Relaxed structures: CuZn(110) on HfO2(100) (polar orthorhombic hafnia structure)

The metal film is strained to fit the substrate, and the learned potential PET-MAD placed it. DFT then relaxed the substrate's upper half and the film's two nearest planes, with the rest of the film rigid.

The strained film alone (24 Cu and 24 Zn atoms), relaxed in r2SCAN+rVV10:
48
Lattice="0 5.0449 0 -15.0538 0 0 0 0 29.027" pbc="T T F"
Zn -10.106 0.702 17.311
Zn -2.554 0.7 17.31
Zn -7.567 2.35 17.307
Zn -0.085 2.365 17.303
Zn -12.584 4.024 17.321
Zn -5.104 4.046 17.308
Cu -5.061 1.526 17.443
Cu -10.047 3.227 17.441
Cu -12.643 1.504 17.466
Cu -2.589 3.222 17.455
Cu -7.619 4.868 17.45
Cu -0.043 4.889 17.45
Cu -3.818 4.874 19.346
Zn -13.865 0.672 19.405
Zn -6.335 0.686 19.377
Cu -8.847 1.532 19.36
Cu -1.31 1.522 19.37
Zn -11.348 2.376 19.368
Zn -3.825 2.355 19.395
Cu -13.862 3.194 19.35
Cu -6.338 3.212 19.37
Zn -1.309 4.043 19.386
Zn -8.85 4.054 19.407
Cu -11.354 4.897 19.362
Zn -10.095 0.678 21.359
Zn -2.569 0.678 21.359
Cu -12.604 1.518 21.359
Cu -5.077 1.518 21.359
Zn -7.586 2.359 21.359
Zn -0.06 2.359 21.359
Cu -10.095 3.2 21.359
Cu -2.568 3.2 21.359
Zn -12.604 4.041 21.359
Zn -5.078 4.041 21.359
Cu -7.586 4.882 21.359
Cu -0.06 4.882 21.359
Zn -13.859 0.678 23.414
Zn -6.332 0.678 23.414
Cu -8.841 1.519 23.414
Cu -1.314 1.519 23.414
Zn -11.35 2.359 23.414
Zn -3.823 2.359 23.414
Cu -13.859 3.2 23.414
Cu -6.332 3.2 23.414
Zn -8.841 4.041 23.414
Zn -1.314 4.041 23.414
Cu -11.35 4.882 23.414
Cu -3.823 4.882 23.414

The substrate's slab alone (24 Hf and 48 O atoms), relaxed in r2SCAN+rVV10:
72
Lattice="0 5.0449 0 -15.0538 0 0 0 0 29.027" pbc="T T F"
O -15.025 1.264 5.5
O -10.007 1.264 5.5
O -4.989 1.264 5.5
O -12.582 3.974 5.725
O -7.564 3.974 5.725
O -2.546 3.974 5.725
Hf -13.848 2.541 6.446
Hf -8.83 2.541 6.446
Hf -3.812 2.541 6.446
Hf -11.243 0.1 6.627
Hf -6.225 0.1 6.627
Hf -1.207 0.1 6.627
O -12.309 1.667 7.285
O -7.291 1.667 7.285
O -2.273 1.667 7.285
O -14.933 3.818 7.59
O -9.915 3.818 7.59
O -4.897 3.818 7.59
O -14.923 1.307 8.073
O -9.905 1.307 8.073
O -4.887 1.307 8.073
O -12.265 4.288 8.456
O -7.247 4.288 8.456
O -2.229 4.288 8.456
Hf -11.24 2.564 9.026
Hf -6.222 2.564 9.026
Hf -1.204 2.564 9.026
Hf -13.9 0.035 9.335
Hf -8.882 0.035 9.335
Hf -3.864 0.035 9.335
O -12.907 1.829 9.875
O -7.889 1.829 9.875
O -2.871 1.829 9.875
O -10.24 3.781 10.414
O -5.222 3.781 10.414
O -0.204 3.781 10.414
O -10.24 1.259 10.576
O -5.222 1.259 10.576
O -0.204 1.259 10.576
O -12.891 4.322 11.085
O -7.873 4.322 11.085
O -2.855 4.322 11.085
Hf -13.898 2.553 11.652
Hf -8.88 2.553 11.652
Hf -3.862 2.553 11.652
Hf -11.242 0.032 11.956
Hf -6.224 0.032 11.956
Hf -1.206 0.032 11.956
O -12.271 1.749 12.531
O -7.253 1.749 12.531
O -2.235 1.749 12.531
O -14.921 3.827 12.91
O -9.903 3.827 12.91
O -4.885 3.827 12.91
O -14.935 1.291 13.398
O -9.917 1.291 13.398
O -4.899 1.291 13.398
O -12.313 4.177 13.69
O -7.295 4.177 13.69
O -2.277 4.177 13.69
Hf -11.244 2.615 14.357
Hf -6.226 2.615 14.357
Hf -1.208 2.615 14.357
Hf -13.848 0.012 14.535
Hf -8.83 0.012 14.535
Hf -3.812 0.012 14.535
O -12.579 1.442 15.259
O -7.561 1.442 15.259
O -2.543 1.442 15.259
O -15.026 3.782 15.482
O -10.009 3.782 15.482
O -4.991 3.782 15.482

The strained film alone (24 Cu and 24 Zn atoms), relaxed in r2SCAN+rVV10:
48
Lattice="0 5.0449 0 -15.0538 0 0 0 0 29.027" pbc="T T F"
Zn -10.977 0.538 17.613
Zn -3.45 0.538 17.613
Zn -8.468 2.219 17.613
Zn -0.941 2.219 17.613
Zn -13.486 3.901 17.613
Zn -5.959 3.901 17.613
Cu -13.487 1.378 17.713
Cu -5.961 1.378 17.713
Cu -10.978 3.06 17.713
Cu -3.452 3.06 17.713
Cu -8.47 4.742 17.713
Cu -0.943 4.742 17.713
Zn -14.745 0.539 19.682
Zn -7.218 0.539 19.682
Cu -9.726 1.379 19.676
Cu -2.199 1.379 19.676
Zn -12.236 2.221 19.682
Zn -4.709 2.221 19.682
Cu -14.744 3.061 19.676
Cu -7.217 3.061 19.676
Zn -9.727 3.902 19.682
Zn -2.2 3.902 19.682
Cu -12.235 4.742 19.676
Cu -4.708 4.742 19.676
Zn -10.982 0.538 21.678
Zn -3.455 0.538 21.678
Cu -13.491 1.379 21.678
Cu -5.964 1.379 21.678
Zn -8.473 2.22 21.678
Zn -0.946 2.22 21.678
Cu -10.982 3.06 21.678
Cu -3.455 3.06 21.678
Zn -13.491 3.901 21.678
Zn -5.964 3.901 21.678
Cu -8.473 4.742 21.678
Cu -0.946 4.742 21.678
Zn -14.745 0.538 23.733
Zn -7.218 0.538 23.733
Cu -9.727 1.379 23.733
Cu -2.2 1.379 23.733
Zn -12.236 2.22 23.733
Zn -4.709 2.22 23.733
Cu -14.745 3.06 23.733
Cu -7.218 3.06 23.733
Zn -9.727 3.901 23.733
Zn -2.2 3.901 23.733
Cu -12.236 4.742 23.733
Cu -4.709 4.742 23.733
